Relaxed surfaces of BaB3C2N (Pmma)

Miller indices refer to the conventional cell with roughly a = 8.2 Å, b = 4.7 Å, c = 4.9 Å. A slab's termination, or an adsorbate's site, needn't be the most stable one. Unless it was free, the lattice is the bulk crystal's, which may come from another functional.

A (010) slab (36 B, 12 Ba, 24 C and 12 N atoms), relaxed in r2SCAN:
84
Lattice="8.1242 0 0 0 9.544 0 0 0 30.0513" pbc="T T F"
Ba 4.062 0 8.18
Ba 0 4.772 8.18
B 0.795 1.745 10.24
B 4.857 3.027 10.24
B 3.267 6.517 10.24
B 7.329 7.799 10.24
B 6.108 0.61 10.286
N 2.04 0.918 10.319
C 4.82 1.464 10.28
C 7.383 1.458 10.272
B 3.254 1.784 10.319
B 7.316 2.988 10.319
C 0.758 3.308 10.28
C 3.321 3.314 10.272
N 6.102 3.854 10.319
B 2.046 4.162 10.286
B 6.078 5.382 10.286
N 2.022 5.69 10.319
C 4.803 6.23 10.272
C 7.366 6.236 10.28
B 0.808 6.556 10.319
B 4.87 7.76 10.319
C 0.741 8.086 10.272
C 3.304 8.08 10.28
N 6.084 8.626 10.319
B 2.016 8.934 10.286
Ba 0 0 12.63
Ba 4.062 0 12.643
Ba 0 4.772 12.643
Ba 4.062 4.772 12.63
B 6.093 0.614 15.026
N 2.031 0.92 15.026
C 4.812 1.461 15.027
C 7.375 1.461 15.024
B 0.801 1.768 15.025
B 3.261 1.768 15.026
B 4.863 3.004 15.025
B 7.324 3.004 15.026
C 0.749 3.311 15.027
C 3.313 3.311 15.024
N 6.093 3.852 15.026
B 2.031 4.158 15.026
B 6.093 5.386 15.026
N 2.031 5.692 15.026
C 4.812 6.233 15.024
C 7.375 6.233 15.027
B 0.801 6.54 15.026
B 3.261 6.54 15.025
B 4.863 7.776 15.026
B 7.324 7.776 15.025
C 0.749 8.083 15.024
C 3.313 8.083 15.027
N 6.093 8.624 15.026
B 2.031 8.93 15.026
Ba 0 0 17.409
Ba 4.062 0 17.421
Ba 0 4.772 17.421
Ba 4.062 4.772 17.409
N 2.022 0.918 19.732
B 0.808 1.784 19.733
B 4.87 2.988 19.733
N 6.084 3.854 19.732
N 2.04 5.69 19.732
B 3.254 6.556 19.733
B 7.316 7.76 19.733
N 6.102 8.626 19.732
B 6.078 0.61 19.766
C 4.803 1.458 19.779
C 7.366 1.464 19.771
B 3.267 1.745 19.811
B 7.329 3.027 19.811
C 0.741 3.314 19.779
C 3.304 3.308 19.771
B 2.016 4.162 19.766
B 6.108 5.382 19.766
C 4.82 6.236 19.771
C 7.383 6.23 19.779
B 0.795 6.517 19.811
B 4.857 7.799 19.811
C 0.758 8.08 19.771
C 3.321 8.086 19.779
B 2.046 8.934 19.766
Ba 0 0 21.871
Ba 4.062 4.772 21.871

A (010) slab (18 B, 6 Ba, 12 C and 6 N atoms), relaxed in r2SCAN with the first 14 atoms held:
42
Lattice="4.772 0 0 0 8.1242 0 0 0 27.6761" pbc="T T F"
Ba 0 0 12.65
Ba 0 4.062 12.65
C 1.459 0.749 15.026
B 3.001 0.8 15.026
B 0.614 2.031 15.026
N 3.85 2.031 15.026
C 1.459 3.313 15.026
B 3.001 3.262 15.026
C 3.313 4.811 15.026
B 1.771 4.862 15.026
N 0.922 6.093 15.026
B 4.158 6.093 15.026
B 1.771 7.324 15.026
C 3.313 7.375 15.026
Ba 0 0 7.99
Ba 0 4.062 7.99
C 1.447 0.743 10.241
C 1.447 3.319 10.241
C 3.325 4.806 10.241
C 3.325 7.381 10.241
B 2.993 0.8 10.252
B 0.604 2.031 10.26
N 3.841 2.031 10.27
B 2.993 3.262 10.252
B 1.779 4.862 10.252
N 0.931 6.093 10.27
B 4.168 6.093 10.26
B 1.779 7.324 10.252
Ba 0 0 17.478
Ba 0 4.062 17.478
N 3.885 2.031 19.658
N 0.887 6.093 19.658
C 1.492 0.757 19.757
B 3.04 0.807 19.768
B 0.615 2.031 19.785
C 1.492 3.305 19.757
B 3.04 3.255 19.768
C 3.28 4.819 19.757
B 1.732 4.869 19.768
B 4.157 6.093 19.785
B 1.732 7.317 19.768
C 3.28 7.367 19.757

A (011) slab (24 B, 8 Ba, 16 C and 8 N atoms), relaxed in r2SCAN:
56
Lattice="6.7334 0 0 0 8.1242 0 0 0 28.4008" pbc="T T F"
B 5.694 2.031 8.447
C 5.929 0.652 8.65
C 5.929 3.41 8.65
N 5.272 6.093 8.792
B 6.121 4.933 9.002
B 6.121 7.253 9.002
Ba 3.312 4.177 9.078
Ba 3.312 8.009 9.078
B 0.436 0.761 9.649
B 0.436 3.302 9.649
C 0.68 4.809 9.861
C 0.68 7.377 9.861
N 1.031 2.031 10.175
B 1.292 6.093 10.428
B 2.182 2.031 11.208
N 2.421 6.093 11.448
C 2.798 0.745 11.787
C 2.798 3.317 11.787
B 3.015 4.86 12.039
B 3.015 7.327 12.039
Ba 0.065 4.069 12.561
Ba 0.065 8.117 12.561
B 3.869 0.8 12.905
B 3.869 3.262 12.905
C 4.079 4.807 13.153
C 4.079 7.379 13.153
N 4.452 2.031 13.523
B 4.661 6.093 13.764
B 5.515 2.031 14.637
N 5.724 6.093 14.878
C 6.097 0.745 15.248
C 6.097 3.317 15.248
B 6.307 4.862 15.496
B 6.307 7.324 15.496
Ba 3.378 0.007 15.84
Ba 3.378 4.055 15.84
B 0.428 0.798 16.362
B 0.428 3.265 16.362
C 0.645 4.808 16.614
C 0.645 7.379 16.614
N 1.022 2.031 16.953
B 1.261 6.093 17.193
B 2.151 2.031 17.973
N 2.412 6.093 18.226
C 2.762 0.747 18.54
C 2.762 3.315 18.54
B 3.007 4.823 18.752
B 3.007 7.364 18.752
Ba 0.131 0.115 19.323
Ba 0.131 3.947 19.323
B 4.055 0.871 19.399
B 4.055 3.191 19.399
N 4.905 2.031 19.609
C 4.247 4.714 19.75
C 4.247 7.472 19.75
B 4.483 6.093 19.954
